Relaxed structures from a DFT study of Pd on Mo's site at the stacking fault on (110) in MoSi2 (I4/mmm)

They can include metastable forms and reference structures, such as a clean host or a free molecule. Learned potentials proposed many of the starting structures, and made any amorphous part.

A guest at one site (Mo43PdSi88), relaxed in r2SCAN:
132
Lattice="9.035 0 0 4.4965 7.8366 0 -2.2587 0 24.8242" pbc="T T T"
Si 1.114 0.645 1.17
Si 5.633 0.645 1.171
Mo 3.383 1.959 1.178
Mo 7.901 1.959 1.178
Si 5.652 3.273 1.17
Si 10.169 3.273 1.171
Si 3.363 4.564 1.171
Si 7.881 4.564 1.171
Mo 5.632 5.877 1.179
Mo 10.149 5.877 1.18
Si 7.9 7.191 1.171
Si 12.417 7.191 1.171
Mo 0 -0.001 3.445
Mo 4.518 -0.001 3.446
Si 2.27 1.314 3.426
Si 6.787 1.313 3.432
Si 4.496 2.603 3.426
Si 9.014 2.604 3.432
Mo 2.248 3.918 3.446
Mo 6.766 3.918 3.445
Si 4.516 5.232 3.431
Si 9.035 5.232 3.433
Si 6.747 6.523 3.431
Si 11.263 6.522 3.433
Si 1.107 0.641 5.681
Si 5.636 0.643 5.687
Mo 3.383 1.959 5.712
Mo 7.9 1.959 5.711
Si 5.66 3.276 5.681
Si 10.166 3.274 5.688
Si 3.362 4.567 5.686
Si 7.88 4.561 5.695
Mo 5.631 5.877 5.708
Mo 10.149 5.877 5.721
Si 7.901 7.187 5.686
Si 12.418 7.193 5.696
Si 2.249 1.304 7.902
Si 4.518 2.613 7.9
Si 4.515 5.229 7.943
Si 6.749 6.525 7.943
Mo 0.01 0.013 7.982
Mo 4.525 0.001 7.989
Si 6.788 1.311 7.965
Si 9.014 2.607 7.965
Mo 2.243 3.917 7.99
Mo 6.758 3.905 7.982
Si 9.028 5.222 7.954
Si 11.272 6.532 7.954
Pd 3.387 1.961 10.068
Si 1.122 0.622 10.243
Si 5.705 0.624 10.217
Mo 7.901 1.959 10.245
Si 1.062 3.294 10.219
Si 5.647 3.297 10.242
Si 3.401 4.614 10.171
Si 7.897 4.566 10.217
Mo 5.632 5.878 10.202
Mo 10.15 5.878 10.224
Si 7.862 7.142 10.17
Si 3.367 7.19 10.218
Mo 1.127 1.934 12.444
Mo 5.636 1.984 12.441
Si 10.181 4.547 12.435
Si 5.641 4.562 12.445
Mo 3.371 5.841 12.42
Mo 7.888 5.914 12.42
Si 5.62 7.195 12.445
Si 10.115 7.209 12.435
Si 7.931 0.622 12.452
Si 3.375 0.682 12.479
Si 3.388 3.236 12.479
Si 7.868 3.297 12.451
Mo 2.252 0.001 14.679
Si 0.004 1.318 14.693
Si 4.529 1.309 14.706
Si 2.234 2.61 14.706
Si 6.76 2.601 14.692
Mo 4.511 3.917 14.678
Mo 9.023 3.927 14.66
Si 2.261 5.228 14.69
Si 6.777 5.237 14.69
Si 4.484 6.519 14.69
Si 8.999 6.528 14.689
Mo 11.271 7.829 14.66
Mo 1.121 1.96 16.939
Mo 5.644 1.959 16.94
Mo 3.371 5.878 16.94
Mo 7.891 5.877 16.94
Si -1.148 0.643 16.955
Si 3.369 0.644 16.959
Si 3.396 3.275 16.959
Si 7.913 3.276 16.955
Si 1.102 4.564 16.957
Si 5.62 4.565 16.959
Si 5.641 7.191 16.959
Si 10.159 7.192 16.957
Mo 2.258 0.001 19.206
Mo 6.776 0 19.207
Si 0.01 1.314 19.216
Si 4.528 1.314 19.216
Si 2.237 2.604 19.216
Si 6.756 2.604 19.216
Mo 4.507 3.918 19.207
Mo 9.025 3.919 19.207
Si 2.258 5.233 19.216
Si 6.777 5.233 19.216
Si 4.485 6.523 19.216
Si 9.003 6.523 19.216
Si -1.145 0.645 21.476
Si 3.373 0.645 21.476
Mo 1.124 1.959 21.472
Mo 5.641 1.959 21.473
Si 3.393 3.273 21.476
Si 7.91 3.273 21.476
Si 1.103 4.564 21.476
Si 5.621 4.564 21.476
Mo 3.372 5.877 21.473
Mo 7.89 5.878 21.473
Si 5.641 7.191 21.477
Si 10.158 7.191 21.476
Mo 2.258 0 23.738
Mo 6.776 0 23.738
Si 0.01 1.314 23.735
Si 4.527 1.314 23.736
Si 2.238 2.604 23.735
Si 6.756 2.605 23.736
Mo 4.507 3.918 23.738
Mo 9.024 3.918 23.737
Si 2.258 5.232 23.736
Si 6.776 5.232 23.736
Si 4.486 6.523 23.736
Si 9.004 6.522 23.736

A guest at one site (Mo43PdSi88), relaxed in r2SCAN:
132
Lattice="9.035 0 0 4.4965 7.8366 0 -2.2587 0 24.8242" pbc="T T T"
Si 1.114 0.645 1.156
Si 5.632 0.646 1.167
Mo 3.384 1.96 1.17
Mo 7.9 1.96 1.168
Si 5.652 3.273 1.169
Si 10.168 3.273 1.167
Si 3.363 4.563 1.167
Si 7.879 4.563 1.169
Mo 5.631 5.877 1.168
Mo 10.148 5.877 1.17
Si 7.9 7.19 1.167
Si 12.417 7.191 1.156
Mo 0 0 3.418
Mo 4.518 0 3.435
Si 2.279 1.32 3.407
Si 6.781 1.317 3.425
Si 4.498 2.604 3.436
Si 9.014 2.611 3.424
Mo 2.248 3.918 3.434
Mo 6.766 3.918 3.438
Si 4.518 5.226 3.424
Si 9.034 5.232 3.436
Si 6.75 6.519 3.425
Si 11.252 6.517 3.408
Si 1.135 0.659 5.597
Si 12.396 7.177 5.597
Si 5.64 0.649 5.699
Mo 3.377 1.953 5.706
Mo 7.894 1.972 5.685
Si 5.653 3.273 5.698
Si 10.163 3.268 5.7
Si 3.369 4.568 5.7
Si 7.879 4.563 5.698
Mo 5.637 5.864 5.685
Mo 10.154 5.883 5.706
Si 7.891 7.188 5.699
Pd 4.497 7.835 7.675
Mo 4.518 0 7.986
Si 2.304 1.332 7.969
Si 6.796 1.317 7.977
Si 4.496 2.611 7.973
Si 9.009 2.596 7.982
Mo 2.249 3.918 7.967
Mo 6.766 3.918 7.997
Si 4.524 5.239 7.982
Si 9.036 5.225 7.973
Si 6.736 6.518 7.977
Si 11.229 6.504 7.969
Si 5.686 0.643 10.231
Si 1.087 0.651 10.237
Mo 3.367 1.951 10.226
Si 1.102 3.252 10.229
Si 5.602 3.272 10.235
Si 3.395 4.584 10.23
Si 7.931 4.564 10.236
Mo 10.166 5.886 10.226
Si 3.41 7.185 10.237
Si 7.846 7.193 10.231
Mo 7.921 1.982 10.267
Mo 5.611 5.854 10.267
Si 3.4 0.647 12.445
Mo 5.631 1.956 12.443
Si 3.36 3.271 12.447
Si 10.171 4.565 12.447
Mo 7.9 5.88 12.443
Si 10.131 7.19 12.445
Si 7.918 0.643 12.461
Mo 1.124 1.968 12.457
Si 7.869 3.274 12.451
Si 5.663 4.562 12.452
Mo 3.372 5.869 12.458
Si 5.613 7.193 12.461
Mo 2.26 -0.001 14.688
Mo 6.774 0.001 14.688
Si 0.012 1.311 14.698
Si 4.527 1.312 14.693
Si 2.236 2.608 14.694
Si 6.751 2.607 14.693
Mo 4.509 3.919 14.686
Mo 9.022 3.918 14.686
Si 2.26 5.229 14.694
Si 6.78 5.23 14.693
Si 4.484 6.525 14.698
Si 9.003 6.525 14.693
Mo 5.641 1.959 16.95
Si -1.147 0.645 16.954
Si 3.372 0.645 16.955
Mo 1.125 1.959 16.95
Si 3.394 3.274 16.953
Si 7.912 3.275 16.952
Si 1.101 4.563 16.953
Si 5.619 4.562 16.953
Mo 3.372 5.878 16.95
Mo 7.89 5.878 16.95
Si 5.643 7.192 16.954
Si 10.159 7.192 16.955
Mo 2.259 0 19.212
Mo 6.776 0 19.211
Si 0.01 1.314 19.212
Si 4.528 1.315 19.212
Si 2.238 2.605 19.212
Si 6.755 2.605 19.212
Mo 4.507 3.919 19.211
Mo 9.024 3.918 19.212
Si 2.258 5.233 19.212
Si 6.776 5.233 19.212
Si 4.486 6.523 19.212
Si 9.003 6.523 19.212
Si -1.144 0.646 21.47
Si 3.373 0.646 21.471
Mo 1.124 1.96 21.472
Mo 5.641 1.959 21.471
Si 3.393 3.273 21.472
Si 7.91 3.273 21.471
Si 1.104 4.564 21.471
Si 5.621 4.564 21.471
Mo 3.372 5.878 21.471
Mo 7.889 5.877 21.472
Si 5.64 7.191 21.471
Si 10.158 7.191 21.471
Mo 2.259 0 23.733
Mo 6.776 0 23.73
Si 0.011 1.315 23.729
Si 4.527 1.314 23.731
Si 2.239 2.605 23.73
Si 6.755 2.605 23.73
Mo 4.507 3.919 23.733
Mo 9.024 3.918 23.732
Si 2.258 5.232 23.73
Si 6.774 5.232 23.73
Si 4.487 6.523 23.73
Si 9.003 6.523 23.729

A guest at one site (Mo43PdSi88), relaxed in r2SCAN:
132
Lattice="9.035 0 0 4.4965 7.8366 0 -2.2587 0 24.8242" pbc="T T T"
Si 1.11 0.642 1.16
Si 5.636 0.644 1.164
Mo 3.383 1.959 1.171
Mo 7.901 1.959 1.174
Si 5.656 3.275 1.16
Si 10.165 3.274 1.164
Si 3.364 4.568 1.164
Si 7.878 4.562 1.174
Mo 5.631 5.877 1.174
Mo 10.149 5.877 1.182
Si 7.899 7.186 1.164
Si 12.419 7.192 1.174
Mo 0.008 0.005 3.445
Si 2.268 1.313 3.396
Si 6.774 1.31 3.432
Si 4.498 2.604 3.396
Si 9.027 2.608 3.432
Mo 2.24 3.933 3.425
Mo 6.758 3.913 3.445
Si 4.508 5.223 3.433
Si 9.028 5.228 3.428
Si 6.754 6.531 3.433
Si 11.27 6.526 3.428
Mo 9.022 7.821 3.425
Si 1.062 0.616 5.704
Si 5.637 0.624 5.7
Pd 3.383 1.958 5.68
Mo 7.9 1.959 5.708
Si 5.704 3.302 5.704
Si 10.164 3.293 5.7
Si 3.347 4.579 5.702
Si 7.882 4.565 5.702
Mo 5.631 5.877 5.708
Mo 10.149 5.877 5.709
Si 7.915 7.175 5.703
Si 12.416 7.19 5.702
Mo 0.007 0.006 7.971
Si 2.277 1.314 8.001
Si 6.774 1.308 7.971
Si 4.489 2.604 8.001
Si 9.028 2.61 7.971
Mo 2.244 3.933 7.999
Mo 6.76 3.913 7.971
Si 4.509 5.22 7.973
Si 9.027 5.226 7.976
Si 6.754 6.535 7.973
Si 11.27 6.529 7.976
Mo 9.019 7.823 7.999
Si 1.139 0.646 10.23
Si 5.667 0.646 10.226
Mo 3.383 1.959 10.233
Mo 7.901 1.959 10.217
Si 1.098 3.273 10.227
Si 5.627 3.272 10.23
Si 3.394 4.57 10.226
Si 7.906 4.565 10.219
Mo 5.631 5.878 10.218
Mo 10.148 5.877 10.212
Si 3.357 7.191 10.218
Si 7.868 7.185 10.226
Si 3.404 0.646 12.439
Si 7.919 0.648 12.436
Mo 1.122 1.961 12.433
Mo 5.643 1.958 12.432
Si 3.361 3.273 12.439
Si 7.881 3.271 12.436
Si 5.651 4.567 12.438
Si 10.167 4.569 12.438
Mo 3.371 5.879 12.432
Mo 7.89 5.877 12.433
Si 5.61 7.189 12.438
Si 10.13 7.186 12.438
Mo 2.258 0 14.672
Mo 6.776 0 14.673
Si 0.012 1.312 14.686
Si 4.53 1.312 14.686
Si 2.235 2.607 14.686
Si 6.753 2.607 14.685
Mo 4.506 3.918 14.672
Mo 9.024 3.919 14.673
Si 2.26 5.23 14.686
Si 6.778 5.23 14.687
Si 4.483 6.526 14.686
Si 9.001 6.525 14.686
Si -1.147 0.644 16.947
Si 3.371 0.644 16.947
Mo 1.124 1.959 16.939
Mo 5.642 1.96 16.94
Si 3.395 3.275 16.947
Si 7.913 3.275 16.947
Si 1.101 4.563 16.947
Si 5.619 4.563 16.947
Mo 3.373 5.878 16.94
Mo 7.89 5.878 16.939
Si 5.643 7.193 16.947
Si 10.161 7.193 16.947
Mo 2.259 0.001 19.204
Mo 6.776 0 19.205
Si 0.011 1.315 19.208
Si 4.528 1.315 19.208
Si 2.237 2.604 19.207
Si 6.755 2.604 19.208
Mo 4.507 3.919 19.205
Mo 9.025 3.919 19.204
Si 2.259 5.233 19.208
Si 6.777 5.233 19.209
Si 4.486 6.523 19.208
Si 9.003 6.522 19.208
Si -1.145 0.645 21.468
Si 3.373 0.645 21.469
Mo 1.124 1.959 21.467
Mo 5.641 1.959 21.469
Si 3.393 3.273 21.468
Si 7.91 3.273 21.469
Si 1.103 4.564 21.469
Si 5.621 4.564 21.469
Mo 3.372 5.877 21.469
Mo 7.89 5.877 21.47
Si 5.641 7.191 21.469
Si 10.158 7.191 21.469
Mo 6.777 0 23.735
Si 0.012 1.315 23.725
Si 4.527 1.313 23.731
Si 2.237 2.603 23.725
Si 6.756 2.605 23.731
Mo 4.507 3.918 23.735
Mo 9.024 3.918 23.732
Si 2.258 5.232 23.731
Si 6.776 5.232 23.733
Si 4.487 6.522 23.731
Si 9.003 6.522 23.733
Mo 6.756 7.836 23.732

A guest at one site (Mo43PdSi88), relaxed in r2SCAN:
132
Lattice="9.035 0 0 4.4965 7.8366 0 -2.2587 0 24.8242" pbc="T T T"
Si 1.065 0.617 1.175
Si 5.641 0.626 1.174
Pd 3.383 1.96 1.178
Mo 7.901 1.959 1.176
Si 5.7 3.301 1.175
Si 10.159 3.292 1.174
Si 3.35 4.582 1.174
Si 7.883 4.566 1.175
Mo 5.632 5.878 1.176
Mo 10.149 5.878 1.176
Si 7.912 7.173 1.174
Si 12.414 7.189 1.175
Mo 0.009 0.005 3.437
Si 6.773 1.31 3.445
Si 9.027 2.608 3.445
Mo 6.756 3.913 3.437
Si 4.508 5.222 3.445
Si 9.028 5.228 3.449
Si 6.755 6.532 3.446
Si 11.269 6.526 3.449
Si 2.271 1.315 3.479
Si 4.495 2.603 3.479
Mo 2.241 3.931 3.458
Mo 9.022 7.823 3.459
Si 1.109 0.642 5.716
Si 5.634 0.642 5.713
Mo 3.383 1.959 5.713
Mo 7.9 1.959 5.709
Si 5.657 3.276 5.716
Si 10.167 3.275 5.713
Si 3.361 4.566 5.713
Si 7.876 4.561 5.704
Mo 5.631 5.877 5.709
Mo 10.149 5.877 5.701
Si 7.901 7.188 5.713
Si 12.421 7.193 5.704
Mo 0.001 0 7.976
Mo 4.519 -0.001 7.979
Si 2.273 1.312 7.976
Si 6.788 1.31 7.97
Si 4.493 2.606 7.976
Si 9.013 2.607 7.97
Mo 2.249 3.919 7.98
Mo 6.766 3.918 7.976
Si 4.519 5.23 7.97
Si 9.038 5.23 7.968
Si 6.744 6.525 7.97
Si 11.26 6.524 7.968
Si 1.143 0.647 10.22
Si 5.661 0.647 10.219
Mo 3.383 1.959 10.222
Mo 7.901 1.959 10.219
Si 1.105 3.271 10.219
Si 5.623 3.271 10.22
Si 3.391 4.566 10.219
Si 7.91 4.566 10.219
Mo 5.632 5.878 10.219
Mo 10.149 5.877 10.22
Si 3.352 7.189 10.219
Si 7.871 7.189 10.219
Si 3.403 0.647 12.434
Si 7.92 0.648 12.433
Mo 1.124 1.959 12.43
Mo 5.642 1.959 12.431
Si 3.363 3.271 12.433
Si 7.881 3.271 12.433
Si 5.651 4.566 12.433
Si 10.168 4.566 12.433
Mo 3.372 5.877 12.43
Mo 7.89 5.878 12.43
Si 5.611 7.189 12.433
Si 10.128 7.189 12.433
Mo 2.258 0 14.67
Mo 6.776 0 14.671
Si 0.012 1.312 14.68
Si 4.53 1.312 14.681
Si 2.235 2.607 14.681
Si 6.753 2.607 14.681
Mo 4.507 3.919 14.671
Mo 9.024 3.919 14.67
Si 2.26 5.23 14.681
Si 6.779 5.231 14.682
Si 4.484 6.525 14.681
Si 9.001 6.525 14.682
Si -1.147 0.644 16.941
Si 3.37 0.644 16.942
Mo 1.124 1.959 16.936
Mo 5.642 1.959 16.938
Si 3.395 3.275 16.941
Si 7.913 3.275 16.942
Si 1.101 4.562 16.942
Si 5.619 4.563 16.942
Mo 3.372 5.878 16.938
Mo 7.89 5.878 16.939
Si 5.644 7.193 16.942
Si 10.16 7.193 16.942
Mo 2.259 0 19.202
Mo 6.777 0 19.206
Si 0.013 1.316 19.198
Si 4.528 1.314 19.204
Si 2.235 2.603 19.198
Si 6.755 2.605 19.204
Mo 4.507 3.918 19.206
Mo 9.024 3.919 19.202
Si 2.258 5.233 19.204
Si 6.777 5.233 19.205
Si 4.487 6.522 19.204
Si 9.002 6.522 19.205
Si -1.148 0.643 21.458
Si 3.377 0.644 21.461
Mo 1.124 1.959 21.465
Mo 5.641 1.959 21.469
Si 3.396 3.275 21.458
Si 7.906 3.274 21.461
Si 1.105 4.568 21.461
Si 5.619 4.562 21.47
Mo 3.372 5.877 21.469
Mo 7.89 5.877 21.477
Si 5.64 7.187 21.461
Si 10.161 7.193 21.47
Mo 6.785 0.005 23.739
Si 0.01 1.315 23.696
Si 4.514 1.31 23.728
Si 2.237 2.604 23.696
Si 6.769 2.609 23.728
Mo 4.498 3.913 23.739
Mo 9.016 3.932 23.718
Si 2.248 5.222 23.728
Si 6.768 5.228 23.725
Si 4.497 6.533 23.728
Si 9.011 6.527 23.724
Mo 6.763 7.822 23.718

A guest at one site (Mo43PdSi88), relaxed in r2SCAN:
132
Lattice="9.035 0 0 4.4965 7.8366 0 -2.2587 0 24.8242" pbc="T T T"
Si 1.128 0.649 1.182
Si 5.631 0.645 1.215
Mo 3.375 1.973 1.193
Mo 7.892 1.954 1.173
Si 5.641 3.263 1.182
Si 10.162 3.269 1.186
Si 3.37 4.568 1.186
Si 7.89 4.573 1.182
Mo 5.64 5.883 1.172
Mo 10.157 5.864 1.193
Si 7.901 7.192 1.215
Si 12.404 7.187 1.182
Mo 0 0 3.443
Mo 4.517 0 3.447
Si 2.265 1.315 3.45
Si 4.497 2.608 3.45
Si 9.012 2.603 3.441
Mo 2.248 3.918 3.435
Mo 6.766 3.918 3.443
Si 4.52 5.233 3.441
Si 11.266 6.521 3.45
Si 6.791 1.316 3.453
Si 9.034 5.228 3.45
Si 6.741 6.52 3.453
Si 1.112 0.644 5.707
Si 5.627 0.642 5.712
Mo 3.382 1.96 5.711
Mo 7.9 1.959 5.708
Si 5.653 3.274 5.707
Si 10.172 3.275 5.705
Si 3.359 4.561 5.705
Si 7.879 4.562 5.707
Mo 5.631 5.877 5.708
Mo 10.149 5.876 5.711
Si 7.904 7.194 5.712
Si 12.419 7.192 5.707
Mo 0 0 7.977
Mo 4.518 0 7.98
Si 2.272 1.312 7.968
Si 6.789 1.312 7.97
Si 4.494 2.606 7.968
Si 9.012 2.607 7.968
Mo 2.249 3.918 7.977
Mo 6.766 3.918 7.978
Si 4.519 5.229 7.968
Si 9.038 5.23 7.969
Si 6.742 6.524 7.969
Si 11.26 6.524 7.968
Si 1.144 0.647 10.217
Si 5.661 0.647 10.217
Mo 3.383 1.959 10.219
Mo 7.901 1.959 10.218
Si 1.105 3.271 10.216
Si 5.622 3.271 10.217
Si 3.391 4.565 10.216
Si 7.91 4.565 10.217
Mo 5.631 5.877 10.218
Mo 10.149 5.877 10.219
Si 3.353 7.189 10.217
Si 7.871 7.189 10.217
Si 3.402 0.647 12.43
Si 7.92 0.648 12.431
Mo 1.124 1.959 12.428
Mo 5.642 1.959 12.429
Si 3.363 3.271 12.43
Si 7.882 3.271 12.431
Si 5.651 4.566 12.43
Si 10.167 4.565 12.431
Mo 3.372 5.877 12.43
Mo 7.89 5.878 12.428
Si 5.611 7.19 12.43
Si 10.129 7.189 12.431
Mo 2.258 0 14.667
Mo 6.776 0 14.67
Si 0.013 1.312 14.679
Si 4.53 1.312 14.678
Si 2.235 2.607 14.679
Si 6.753 2.607 14.679
Mo 4.507 3.918 14.67
Mo 9.024 3.918 14.67
Si 2.26 5.23 14.679
Si 6.778 5.23 14.679
Si 4.483 6.525 14.678
Si 9.001 6.525 14.679
Si -1.147 0.645 16.94
Si 3.368 0.643 16.935
Mo 1.124 1.96 16.936
Mo 5.641 1.959 16.939
Si 3.394 3.275 16.94
Si 7.913 3.275 16.942
Si 1.101 4.562 16.942
Si 5.62 4.563 16.94
Mo 3.373 5.878 16.939
Mo 7.89 5.877 16.936
Si 5.645 7.194 16.935
Si 10.16 7.192 16.94
Mo 2.259 0 19.2
Mo 6.776 0 19.204
Si 0.007 1.316 19.197
Si 4.532 1.317 19.194
Si 2.238 2.609 19.197
Si 6.753 2.603 19.206
Mo 4.507 3.919 19.204
Mo 9.025 3.919 19.212
Si 2.261 5.234 19.206
Si 6.776 5.229 19.197
Si 4.482 6.521 19.194
Si 9.007 6.521 19.197
Si 3.372 0.645 21.432
Si 5.642 7.192 21.432
Si -1.131 0.649 21.465
Mo 1.116 1.973 21.454
Mo 5.632 1.954 21.475
Si 3.382 3.263 21.465
Si 7.903 3.269 21.462
Si 1.111 4.568 21.461
Si 5.631 4.574 21.465
Mo 3.381 5.883 21.475
Mo 7.897 5.864 21.454
Si 10.145 7.188 21.465
Pd 2.259 0 23.736
Mo 6.776 0 23.736
Si 0 1.334 23.736
Si 4.576 1.342 23.736
Si 2.226 2.623 23.736
Si 6.759 2.606 23.736
Mo 4.507 3.918 23.736
Mo 9.024 3.918 23.736
Si 2.255 5.23 23.736
Si 6.788 5.214 23.736
Si 4.438 6.495 23.735
Si 9.014 6.503 23.735
